Relaxed structures from a DFT study of interstitial H near the interface of pseudomorphic Si0.5Ge0.5 on Si(001)

They can include metastable forms and reference structures, such as a clean host or a free molecule. Learned potentials proposed many of the starting structures, and made any amorphous part.

A periodic cell (Ge60HSi180, net moment 1 μB), relaxed in r2SCAN:
241
Lattice="12.174 0 0 0 12.174 0 0 0 33.1968" pbc="T T T"
Ge 7.908 0.596 0.702
Si 11.588 1.819 0.687
Si 3.043 3.023 0.741
Si 6.673 4.266 0.683
Ge 10.344 5.472 0.679
Ge 1.832 6.671 0.726
Si 5.464 7.965 0.699
Ge 9.115 9.163 0.712
Ge 0.626 10.312 0.711
Si 4.266 11.572 0.736
Ge 0.025 0.022 2.121
Si 3.653 1.209 2.12
Ge 7.251 2.454 2.118
Ge 10.996 3.629 2.109
Si 2.414 4.818 2.12
Ge 6.075 6.11 2.062
Ge 9.785 7.318 2.138
Si 1.227 8.498 2.132
Si 4.892 9.763 2.105
Si 8.48 10.963 2.135
Si 1.863 0.617 3.521
Si 5.445 1.793 3.523
Ge 9.127 3.043 3.528
Si 0.626 4.26 3.527
Ge 4.23 5.477 3.506
Ge 7.9 6.73 3.533
Si 11.635 7.882 3.524
Ge 3.056 9.15 3.515
Si 6.682 10.364 3.517
Ge 10.318 11.558 3.514
Si 6.082 0 4.904
Ge 1.225 2.43 4.947
Ge 4.864 3.621 4.946
Si 0.024 6.067 4.893
Si 3.648 7.307 4.905
Si 7.287 8.564 4.899
Ge 10.994 9.704 4.91
Si 2.467 11.006 4.908
Ge 9.726 1.214 4.995
Ge 8.498 4.874 4.968
Si 7.852 0.618 6.33
Ge 10.395 5.479 6.35
Ge 1.845 6.664 6.313
Ge 5.476 7.905 6.29
Ge 9.123 9.092 6.323
Ge 0.647 10.422 6.334
Si 4.268 11.599 6.279
Si 11.578 1.818 6.376
Si 3.039 3.059 6.366
Si 6.687 4.221 6.354
Ge 3.661 1.218 7.742
Si 7.266 2.417 7.717
Si 10.995 3.629 7.727
Si 2.466 4.855 7.747
Ge 1.208 8.528 7.734
Ge 4.858 9.78 7.697
Ge 8.554 10.99 7.722
Si 0.012 0.041 7.784
Ge 6.084 6.053 7.75
Si 9.723 7.282 7.755
Si 5.487 1.867 9.142
Ge 9.132 3.018 9.076
Si 4.248 5.45 9.149
Si 7.924 6.694 9.118
Ge 6.704 10.37 9.145
Si 10.385 11.551 9.138
Si 1.826 0.624 9.158
Ge 0.634 4.242 9.156
Ge 11.532 7.909 9.173
Ge 3.043 9.155 9.173
Ge 9.743 1.185 10.545
Si 4.835 3.645 10.527
Ge 8.52 4.873 10.512
Si 10.923 9.756 10.548
Si 2.416 11.001 10.529
Ge 6.114 0.064 10.568
Si 1.274 2.419 10.57
Si 0.042 6.085 10.553
Ge 3.668 7.272 10.579
Ge 7.317 8.497 10.554
Ge 6.666 4.228 11.94
Ge 10.379 5.5 11.932
Si 9.129 9.179 11.944
Ge 0.6 10.365 11.924
Ge 4.226 11.608 11.949
Si 7.94 0.622 12
Ge 11.61 1.808 11.961
Si 3.062 3.05 11.959
Si 1.828 6.644 11.959
Si 5.5 7.894 11.967
Ge 1.225 8.489 13.334
Ge 4.897 9.738 13.343
Si 8.562 10.974 13.337
Si 3.662 1.258 13.355
Si 7.33 2.431 13.357
Ge 10.971 3.664 13.391
Si 2.438 4.854 13.354
Ge 6.061 6.08 13.4
Ge 9.697 7.342 13.355
Si 0.004 12.153 13.37
Ge 1.839 0.623 14.739
Si 9.097 3.084 14.74
Si 10.37 11.538 14.719
Ge 5.502 1.833 14.783
Si 0.644 4.275 14.752
Si 4.216 5.458 14.782
Si 7.91 6.663 14.777
Ge 11.547 7.949 14.794
Ge 3.071 9.082 14.789
Ge 6.751 10.395 14.779
Ge 9.761 1.229 16.066
Si 6.139 0.027 16.215
Ge 1.228 2.471 16.187
Si 4.864 3.679 16.165
Si 8.517 4.866 16.159
Ge 0.012 6.068 16.183
Si 3.657 7.252 16.191
Ge 7.318 8.49 16.179
Si 10.953 9.787 16.18
Ge 2.466 10.961 16.194
Si 11.549 1.827 17.544
Si 6.678 4.29 17.524
Si 3.082 3.06 17.564
Si 10.325 5.451 17.552
Si 1.846 6.696 17.576
Si 5.456 7.9 17.561
Si 9.159 9.118 17.558
Si 0.596 10.357 17.564
Si 4.32 11.585 17.577
Si 8.05 0.653 17.683
H 9.321 1.107 18.57
Si 12.145 0.002 18.914
Si 3.646 1.223 18.924
Si 7.241 2.493 18.938
Si 10.924 3.634 18.917
Si 2.437 4.866 18.932
Si 6.081 6.09 18.924
Si 9.748 7.287 18.914
Si 1.207 8.523 18.917
Si 4.859 9.731 18.921
Si 8.505 10.885 18.952
Si 1.807 0.608 20.269
Si 5.448 1.837 20.3
Si 9.093 3.055 20.287
Si 0.591 4.25 20.27
Si 4.258 5.478 20.292
Si 7.912 6.697 20.279
Si 11.564 7.901 20.283
Si 3.029 9.135 20.279
Si 6.672 10.319 20.298
Si 10.329 11.543 20.287
Si 9.715 1.213 21.63
Si 1.205 2.432 21.637
Si 12.171 6.077 21.641
Si 3.647 7.309 21.642
Si 10.959 9.729 21.649
Si 2.424 10.961 21.639
Si 6.082 12.172 21.639
Si 4.858 3.66 21.663
Si 8.519 4.88 21.654
Si 7.301 8.508 21.657
Si 7.905 0.604 23.005
Si 11.548 1.822 22.991
Si 3.026 3.044 23.007
Si 6.692 4.265 23.012
Si 10.346 5.482 23.01
Si 1.822 6.693 23.002
Si 5.471 7.906 23.011
Si 9.13 9.125 23.009
Si 0.606 10.343 23.007
Si 4.253 11.567 22.998
Si 12.163 0 24.359
Si 3.644 1.217 24.361
Si 7.299 2.432 24.365
Si 10.95 3.648 24.361
Si 2.425 4.87 24.368
Si 6.078 6.084 24.375
Si 9.738 7.303 24.373
Si 1.214 8.519 24.365
Si 4.864 9.74 24.36
Si 8.516 10.952 24.365
Si 1.817 0.611 25.719
Si 5.472 1.824 25.721
Si 9.126 3.039 25.725
Si 0.599 4.262 25.725
Si 4.252 5.473 25.73
Si 7.91 6.692 25.73
Si 11.562 7.915 25.731
Si 3.04 9.129 25.722
Si 6.689 10.344 25.723
Si 10.341 11.564 25.725
Si 9.736 1.216 27.089
Si 1.214 2.438 27.083
Si 4.867 3.647 27.087
Si 8.518 4.864 27.089
Si 12.168 6.088 27.09
Si 3.645 7.303 27.084
Si 7.299 8.519 27.085
Si 10.952 9.742 27.09
Si 2.429 10.958 27.077
Si 6.081 12.172 27.081
Si 7.905 0.607 28.444
Si 11.566 1.826 28.446
Si 3.041 3.043 28.446
Si 6.692 4.253 28.449
Si 10.343 5.476 28.45
Si 1.822 6.698 28.448
Si 5.472 7.905 28.441
Si 9.123 9.132 28.448
Si 0.609 10.353 28.442
Si 4.255 11.565 28.439
Si 0.01 0.004 29.807
Si 3.648 1.216 29.804
Si 7.297 2.426 29.813
Si 10.958 3.65 29.809
Si 2.438 4.873 29.806
Si 6.078 6.08 29.804
Si 9.727 7.302 29.807
Si 1.215 8.531 29.804
Si 4.865 9.734 29.793
Si 8.516 10.96 29.809
Si 1.835 0.605 31.178
Si 5.464 1.826 31.174
Si 9.129 3.035 31.165
Si 0.618 4.254 31.165
Si 4.259 5.478 31.178
Si 7.897 6.694 31.166
Si 11.559 7.918 31.154
Si 3.047 9.133 31.164
Si 6.682 10.348 31.159
Si 10.353 11.572 31.156
Si 9.766 1.22 32.527
Si 1.236 2.434 32.541
Si 4.846 3.647 32.545
Si 8.486 4.854 32.513
Si 0.005 6.091 32.495
Si 3.668 7.318 32.529
Si 7.277 8.523 32.52
Si 10.954 9.746 32.506
Si 2.471 10.957 32.536
Si 6.055 12.163 32.523

A periodic cell (Ge60HSi180, net moment 1 μB), relaxed in r2SCAN:
241
Lattice="12.174 0 0 0 12.174 0 0 0 33.1968" pbc="T T T"
Ge 7.905 0.6 0.7
Si 11.586 1.822 0.685
Si 3.041 3.027 0.739
Si 6.671 4.27 0.682
Ge 10.342 5.476 0.677
Ge 1.83 6.675 0.725
Si 5.462 7.969 0.697
Ge 9.113 9.167 0.711
Ge 0.623 10.316 0.709
Si 4.263 11.576 0.735
Ge 0.019 0.025 2.119
Si 3.647 1.212 2.118
Ge 7.245 2.456 2.116
Ge 10.991 3.632 2.107
Si 2.409 4.821 2.119
Ge 6.07 6.113 2.06
Ge 9.78 7.321 2.136
Si 1.222 8.501 2.131
Si 4.887 9.766 2.104
Si 8.475 10.965 2.133
Si 1.856 0.618 3.519
Si 5.439 1.795 3.522
Ge 9.12 3.046 3.526
Si 0.62 4.262 3.525
Ge 4.224 5.48 3.504
Ge 7.894 6.733 3.531
Si 11.628 7.885 3.523
Ge 3.05 9.153 3.513
Si 6.676 10.366 3.515
Ge 10.312 11.56 3.513
Si 6.072 0.001 4.903
Ge 1.215 2.431 4.944
Ge 4.854 3.622 4.943
Si 0.015 6.069 4.89
Si 3.64 7.309 4.903
Si 7.279 8.566 4.899
Ge 10.984 9.705 4.91
Si 2.458 11.007 4.907
Ge 9.716 1.215 4.993
Ge 8.489 4.875 4.966
Si 7.841 0.619 6.329
Ge 10.385 5.481 6.346
Ge 1.835 6.665 6.31
Ge 5.466 7.906 6.289
Ge 9.112 9.094 6.323
Ge 0.637 10.423 6.333
Si 4.257 11.599 6.279
Si 11.567 1.819 6.373
Si 3.028 3.059 6.362
Si 6.676 4.221 6.352
Ge 3.647 1.219 7.74
Si 7.253 2.417 7.716
Si 10.981 3.63 7.723
Si 2.452 4.853 7.742
Ge 6.072 6.053 7.748
Ge 1.196 8.528 7.732
Ge 4.843 9.778 7.697
Ge 8.538 10.991 7.723
Si 12.172 0.042 7.781
Si 9.711 7.282 7.753
Si 5.472 1.866 9.142
Ge 9.118 3.019 9.075
Si 4.232 5.446 9.143
Si 7.911 6.693 9.114
Ge 6.688 10.37 9.147
Si 10.371 11.552 9.136
Si 1.811 0.624 9.154
Ge 0.619 4.242 9.151
Ge 11.519 7.907 9.172
Ge 3.028 9.152 9.174
Ge 9.726 1.186 10.544
Si 4.818 3.644 10.528
Ge 8.504 4.874 10.511
Si 10.906 9.755 10.544
Si 2.398 11 10.525
Ge 6.092 0.065 10.572
Si 1.254 2.42 10.564
Si 0.027 6.082 10.551
Ge 3.649 7.261 10.576
Ge 7.302 8.494 10.552
Ge 6.65 4.227 11.941
Ge 10.363 5.502 11.93
Si 9.112 9.18 11.942
Ge 0.584 10.363 11.918
Si 7.923 0.622 11.998
Ge 11.593 1.809 11.96
Si 3.037 3.05 11.955
Si 1.809 6.634 11.963
Si 5.482 7.882 11.957
Ge 4.2 11.607 11.951
Ge 1.213 8.488 13.327
Ge 4.881 9.725 13.326
Si 8.543 10.975 13.336
Si 3.628 1.265 13.355
Si 7.31 2.428 13.359
Ge 10.952 3.667 13.386
Si 2.421 4.844 13.365
Ge 6.05 6.079 13.403
Ge 9.685 7.346 13.354
Si 12.158 12.149 13.362
Si 9.085 3.085 14.737
Si 10.356 11.54 14.716
Ge 1.801 0.617 14.75
Ge 5.466 1.831 14.77
Si 0.615 4.265 14.766
Si 4.204 5.452 14.787
Si 7.902 6.667 14.781
Ge 11.538 7.956 14.789
Ge 3.06 9.076 14.778
Ge 6.724 10.38 14.757
Ge 9.682 1.208 16.061
Si 6.067 0.001 16.184
Ge 1.158 2.45 16.212
Si 4.839 3.666 16.169
Si 8.505 4.867 16.157
Ge 0.007 6.08 16.179
Si 3.652 7.254 16.189
Ge 7.312 8.499 16.18
Si 10.94 9.79 16.18
Ge 2.44 10.945 16.186
Si 7.887 0.609 17.526
Si 6.676 4.27 17.529
Si 10.317 5.487 17.546
Si 3.044 3.045 17.574
Si 1.846 6.693 17.576
Si 5.455 7.897 17.558
Si 9.149 9.153 17.562
Si 0.593 10.336 17.557
Si 4.278 11.567 17.565
Si 11.353 1.766 17.723
H 10.092 1.344 18.598
Si 3.679 1.224 18.923
Si 7.321 2.451 18.891
Si 2.456 4.874 18.935
Si 6.094 6.088 18.917
Si 9.746 7.319 18.913
Si 1.219 8.519 18.921
Si 4.876 9.736 18.916
Si 8.534 10.979 18.908
Si 10.957 3.733 18.96
Si 0.051 12.13 18.96
Si 1.864 0.611 20.293
Si 5.505 1.842 20.274
Si 9.131 3.075 20.285
Si 0.63 4.285 20.295
Si 4.278 5.483 20.29
Si 7.919 6.707 20.276
Si 11.571 7.91 20.285
Si 3.047 9.14 20.279
Si 6.71 10.353 20.271
Si 10.367 11.559 20.289
Si 6.097 0.006 21.632
Si 9.748 1.229 21.628
Si 1.221 2.439 21.64
Si 4.881 3.656 21.647
Si 3.657 7.313 21.642
Si 7.311 8.53 21.639
Si 8.512 4.885 21.653
Si 0.008 6.098 21.658
Si 10.952 9.732 21.651
Si 2.447 10.958 21.654
Si 7.924 0.614 22.993
Si 11.566 1.832 23
Si 3.047 3.05 22.999
Si 6.695 4.274 23.015
Si 10.347 5.484 23.006
Si 1.835 6.708 23.01
Si 5.484 7.922 23
Si 9.132 9.126 23.011
Si 0.609 10.351 23.003
Si 4.275 11.572 23.004
Si 0.001 0.006 24.361
Si 3.657 1.224 24.36
Si 7.312 2.438 24.36
Si 10.96 3.658 24.363
Si 2.44 4.875 24.363
Si 6.085 6.098 24.37
Si 9.741 7.305 24.373
Si 1.222 8.532 24.369
Si 4.878 9.746 24.363
Si 8.526 10.962 24.36
Si 1.829 0.618 25.718
Si 5.483 1.832 25.719
Si 9.135 3.046 25.724
Si 0.611 4.271 25.722
Si 4.261 5.485 25.727
Si 7.915 6.697 25.73
Si 11.568 7.921 25.728
Si 3.049 9.14 25.723
Si 6.702 10.353 25.724
Si 10.35 11.571 25.724
Si 6.088 0.005 27.081
Si 9.742 1.221 27.087
Si 1.22 2.444 27.081
Si 4.875 3.655 27.083
Si 8.522 4.868 27.088
Si 0.001 6.095 27.088
Si 3.65 7.311 27.083
Si 7.306 8.526 27.085
Si 10.956 9.747 27.088
Si 2.438 10.967 27.079
Si 7.91 0.613 28.443
Si 11.571 1.833 28.444
Si 3.047 3.051 28.442
Si 6.697 4.259 28.449
Si 10.348 5.481 28.447
Si 1.827 6.706 28.448
Si 5.477 7.913 28.439
Si 9.128 9.137 28.448
Si 0.613 10.359 28.44
Si 4.261 11.572 28.44
Si 0.012 0.009 29.805
Si 3.651 1.223 29.803
Si 7.299 2.431 29.812
Si 10.96 3.655 29.807
Si 2.44 4.878 29.804
Si 6.08 6.086 29.803
Si 9.731 7.306 29.805
Si 1.218 8.537 29.803
Si 4.867 9.74 29.792
Si 8.518 10.965 29.808
Si 1.836 0.611 31.176
Si 5.465 1.831 31.173
Si 9.131 3.041 31.163
Si 0.62 4.259 31.162
Si 4.26 5.484 31.176
Si 7.899 6.699 31.165
Si 11.56 7.923 31.153
Si 3.048 9.138 31.163
Si 6.683 10.353 31.158
Si 10.355 11.577 31.155
Si 9.764 1.224 32.525
Si 1.234 2.438 32.539
Si 4.845 3.651 32.544
Si 8.485 4.858 32.511
Si 0.005 6.095 32.493
Si 3.666 7.322 32.528
Si 7.276 8.527 32.519
Si 10.953 9.75 32.505
Si 2.47 10.962 32.535
Si 6.054 12.168 32.521

A periodic cell (Ge60HSi180, charge +1), relaxed in r2SCAN:
241
Lattice="12.174 0 0 0 12.174 0 0 0 33.1968" pbc="T T T"
Ge 7.908 0.596 0.703
Si 11.588 1.819 0.688
Si 3.043 3.023 0.743
Si 6.673 4.266 0.685
Ge 10.344 5.472 0.68
Ge 1.832 6.672 0.728
Si 5.464 7.965 0.701
Ge 9.115 9.163 0.714
Ge 0.626 10.312 0.713
Si 4.266 11.572 0.738
Ge 0.023 0.022 2.12
Si 3.652 1.209 2.12
Ge 7.249 2.454 2.118
Ge 10.995 3.629 2.109
Si 2.413 4.819 2.121
Ge 6.073 6.11 2.062
Ge 9.783 7.318 2.138
Si 1.226 8.499 2.132
Si 4.891 9.764 2.105
Si 8.479 10.963 2.135
Si 1.861 0.618 3.519
Si 5.443 1.795 3.523
Ge 9.125 3.045 3.526
Si 0.624 4.261 3.525
Ge 4.228 5.479 3.505
Ge 7.896 6.733 3.531
Si 11.633 7.883 3.523
Ge 3.054 9.152 3.514
Si 6.68 10.366 3.516
Ge 10.316 11.561 3.512
Si 6.078 0.002 4.902
Ge 1.221 2.432 4.943
Ge 4.86 3.623 4.944
Si 0.02 6.069 4.89
Si 3.644 7.309 4.902
Si 7.283 8.567 4.897
Ge 10.99 9.706 4.906
Si 2.464 11.008 4.905
Ge 9.722 1.216 4.991
Ge 8.493 4.877 4.964
Si 7.847 0.623 6.325
Ge 10.388 5.485 6.342
Ge 1.84 6.666 6.308
Ge 5.47 7.91 6.286
Ge 9.119 9.097 6.318
Ge 0.642 10.426 6.329
Si 4.263 11.602 6.276
Si 11.573 1.822 6.371
Si 3.033 3.062 6.361
Si 6.682 4.226 6.351
Ge 3.654 1.222 7.738
Si 7.259 2.421 7.712
Si 10.986 3.634 7.716
Si 2.459 4.857 7.74
Ge 6.079 6.059 7.745
Si 9.717 7.287 7.749
Ge 1.202 8.532 7.726
Ge 4.849 9.783 7.694
Ge 8.547 10.994 7.716
Si 0.005 0.045 7.777
Si 5.479 1.872 9.136
Ge 9.126 3.025 9.068
Ge 0.622 4.249 9.144
Si 4.242 5.453 9.14
Si 7.917 6.703 9.11
Ge 6.697 10.375 9.138
Si 10.378 11.556 9.13
Si 1.817 0.627 9.15
Ge 11.526 7.915 9.165
Ge 3.031 9.16 9.168
Ge 9.735 1.192 10.536
Si 4.829 3.65 10.522
Ge 8.513 4.882 10.5
Si 0.036 6.092 10.542
Ge 7.31 8.505 10.55
Si 10.915 9.762 10.539
Si 2.401 11.005 10.524
Ge 6.104 0.069 10.56
Si 1.256 2.426 10.553
Ge 3.658 7.272 10.569
Si 3.04 3.065 11.935
Ge 6.664 4.237 11.932
Ge 10.371 5.513 11.917
Si 9.123 9.19 11.938
Ge 0.583 10.373 11.922
Ge 4.214 11.61 11.936
Si 7.931 0.63 11.987
Ge 11.6 1.813 11.954
Si 1.819 6.647 11.952
Si 5.49 7.891 11.951
Si 3.623 1.27 13.319
Si 7.33 2.438 13.348
Si 2.43 4.858 13.348
Ge 9.692 7.353 13.345
Ge 1.217 8.495 13.323
Ge 4.881 9.732 13.323
Si 8.556 10.99 13.33
Ge 10.971 3.68 13.371
Ge 6.056 6.087 13.395
Si 12.157 12.16 13.373
Ge 1.824 0.622 14.732
Ge 5.452 1.874 14.722
Si 9.104 3.11 14.725
Si 0.635 4.282 14.746
Ge 6.739 10.383 14.742
Si 10.35 11.553 14.734
Si 4.21 5.466 14.774
Si 7.907 6.68 14.769
Ge 11.542 7.952 14.784
Ge 3.061 9.083 14.777
Si 6.011 0.018 16.115
Ge 9.774 1.267 16.086
Si 8.516 4.883 16.149
Ge 1.217 2.471 16.178
Si 4.851 3.687 16.161
Ge 0.013 6.076 16.179
Si 3.648 7.258 16.182
Ge 7.3 8.502 16.179
Si 10.956 9.792 16.177
Ge 2.443 10.954 16.186
Si 7.781 0.922 17.314
Si 6.675 4.317 17.512
Si 10.333 5.436 17.544
Si 9.183 9.059 17.538
Si 11.561 1.832 17.576
Si 3.071 3.063 17.561
Si 1.847 6.695 17.575
Si 5.447 7.899 17.556
Si 0.592 10.345 17.564
Si 4.279 11.58 17.575
H 8.199 11.853 18.215
Si 3.653 1.23 18.92
Si 7.269 2.522 18.931
Si 10.953 3.645 18.93
Si 2.445 4.87 18.932
Si 6.079 6.101 18.926
Si 9.765 7.252 18.927
Si 1.218 8.52 18.92
Si 4.863 9.73 18.91
Si 0.004 12.17 18.916
Si 8.623 10.647 19.154
Si 1.827 0.611 20.282
Si 5.469 1.826 20.287
Si 9.132 3.039 20.285
Si 0.613 4.255 20.284
Si 4.266 5.473 20.295
Si 7.918 6.682 20.281
Si 11.581 7.89 20.289
Si 3.04 9.134 20.285
Si 6.648 10.293 20.345
Si 10.408 11.56 20.348
Si 1.216 2.431 21.646
Si 3.654 7.303 21.647
Si 2.437 10.957 21.645
Si 6.094 0.004 21.653
Si 9.725 1.217 21.662
Si 4.872 3.649 21.659
Si 8.521 4.86 21.653
Si 0.009 6.072 21.656
Si 7.307 8.475 21.686
Si 10.981 9.702 21.678
Si 7.912 0.598 23.024
Si 11.566 1.823 23.009
Si 3.041 3.037 23.01
Si 6.698 4.253 23.017
Si 10.351 5.469 23.01
Si 1.833 6.689 23.012
Si 5.468 7.892 23.029
Si 9.136 9.117 23.026
Si 0.627 10.339 23.025
Si 4.261 11.563 23.007
Si 3.653 1.214 24.37
Si 7.306 2.429 24.378
Si 10.957 3.647 24.374
Si 2.438 4.863 24.373
Si 6.086 6.071 24.385
Si 9.744 7.289 24.381
Si 1.226 8.51 24.38
Si 4.872 9.735 24.37
Si 8.524 10.945 24.38
Si 12.172 12.169 24.372
Si 1.826 0.607 25.728
Si 5.478 1.819 25.732
Si 9.134 3.035 25.735
Si 0.61 4.259 25.732
Si 4.26 5.465 25.739
Si 7.915 6.685 25.738
Si 11.569 7.907 25.737
Si 3.049 9.125 25.733
Si 6.695 10.338 25.734
Si 10.349 11.56 25.736
Si 9.741 1.211 27.098
Si 1.22 2.434 27.09
Si 4.872 3.641 27.097
Si 8.524 4.858 27.098
Si 0.002 6.082 27.097
Si 3.653 7.297 27.091
Si 7.305 8.513 27.093
Si 10.957 9.734 27.096
Si 2.436 10.955 27.086
Si 6.087 12.167 27.09
Si 5.477 7.901 28.448
Si 0.613 10.349 28.448
Si 4.26 11.561 28.448
Si 7.91 0.603 28.451
Si 11.571 1.823 28.452
Si 3.045 3.04 28.453
Si 6.697 4.249 28.457
Si 10.349 5.472 28.455
Si 1.829 6.696 28.454
Si 9.127 9.127 28.454
Si 0.013 0 29.811
Si 3.651 1.213 29.81
Si 7.301 2.423 29.819
Si 10.962 3.646 29.815
Si 2.442 4.87 29.812
Si 6.082 6.077 29.811
Si 9.732 7.298 29.811
Si 1.22 8.527 29.809
Si 4.869 9.73 29.799
Si 8.519 10.956 29.814
Si 1.837 0.603 31.182
Si 5.466 1.824 31.178
Si 9.132 3.034 31.169
Si 0.621 4.252 31.169
Si 4.261 5.477 31.182
Si 7.901 6.692 31.171
Si 11.562 7.916 31.158
Si 3.05 9.131 31.168
Si 6.684 10.346 31.163
Si 10.356 11.57 31.16
Si 9.767 1.218 32.53
Si 1.237 2.433 32.543
Si 4.848 3.645 32.549
Si 8.488 4.852 32.516
Si 0.007 6.089 32.498
Si 3.669 7.316 32.532
Si 7.279 8.521 32.523
Si 10.956 9.744 32.509
Si 2.472 10.955 32.539
Si 6.057 12.162 32.525
